Relaxed structures from a DFT study of these cases:
- bulk wurtzite Al0.67Sc0.33N; ordered alloy with zigzag chains of the rarer cation, stress-free
- bulk NiAs-type WN; stress-free
- a shorted capacitor of wurtzite Al0.67Sc0.33N (0001) between N-ended WN(0001) electrodes; 8 cation planes thick, ordered alloy with zigzag chains of the rarer cation, NiAs-type WN strained to fit the film, abrupt single-domain model

They can include metastable forms, forms that only their symmetry keeps from distorting, and reference structures, such as a clean host or a free molecule. Many lattices were held, and may come from another functional. Learned potentials proposed many of the starting structures, and made any amorphous part.

A periodic stack of film and electrode (16 Al, 40 N, 8 Sc and 12 W atoms), relaxed in r2SCAN+rVV10 with its third lattice vector free:
76
Lattice="5.6364 0 0 -2.8182 4.9051 0 -1.1783 0.8439 29.8366" pbc="T T T"
N -0.86 4.658 0.005
N 3.002 1.619 1.781
N 0.181 2.79 1.781
N 2.633 4.657 1.949
Sc -0.857 4.657 2.208
Al 4.734 1.424 2.441
Al 1.915 2.984 2.439
N -0.973 1.535 4.306
N 1.844 2.877 4.303
N -0.746 4.659 4.445
Sc 2.819 4.658 4.818
Al 2.878 1.422 4.897
Al 0.059 2.992 4.897
N 2.954 1.532 6.778
N 0.137 2.887 6.778
N 2.73 4.662 6.97
Sc -0.822 4.662 7.319
Al -0.901 1.439 7.382
Al 1.917 2.981 7.382
N -0.978 1.541 9.26
N 1.84 2.883 9.26
N -0.748 4.665 9.477
Sc -2.844 4.665 9.798
Al 2.883 1.448 9.876
Al 0.065 2.977 9.876
N 2.963 1.554 11.75
N 0.145 2.875 11.75
N -2.922 4.667 11.96
Sc -0.815 4.667 12.249
Al -0.904 1.451 12.375
Al 1.914 2.979 12.374
N -0.981 1.558 14.256
N 1.838 2.872 14.255
N -0.729 4.668 14.381
Sc -2.817 4.668 14.719
Al 2.875 1.421 14.856
Al 0.058 3.009 14.855
N 2.922 1.513 16.748
N 0.105 2.914 16.746
N -2.974 4.666 16.836
Al -0.925 1.45 17.303
Al 1.892 2.978 17.31
Sc -0.877 4.662 17.443
N -0.921 2.161 19.232
N 1.895 2.269 19.227
N -2.271 4.666 19.321
N 0.492 4.659 19.262
W 0.501 1.392 20.494
W 3.308 1.392 20.48
W -0.905 3.832 20.517
W 1.922 3.864 20.497
N -0.922 2.192 21.903
N 1.905 2.226 21.862
N 0.507 4.66 21.886
N -2.301 4.669 21.974
W 3.263 1.369 23.352
W 0.529 1.478 23.387
W -0.826 3.82 23.396
W 1.88 3.809 23.384
N -3.698 5.481 24.817
N -0.934 5.466 24.839
N -2.3 3.021 24.857
N 0.515 3.03 24.94
W 3.323 1.364 26.208
W 0.517 1.385 26.288
W -0.913 3.862 26.288
W 1.932 3.856 26.275
N -0.883 5.49 27.448
N -3.718 5.487 27.452
N -2.313 2.915 27.573
N 0.506 3.157 27.601
N 3.323 2.601 28.973
N 0.506 3.495 28.989
Sc 1.615 5.503 29.587
Al 1.626 2.216 29.793
Al -1.201 3.88 29.792
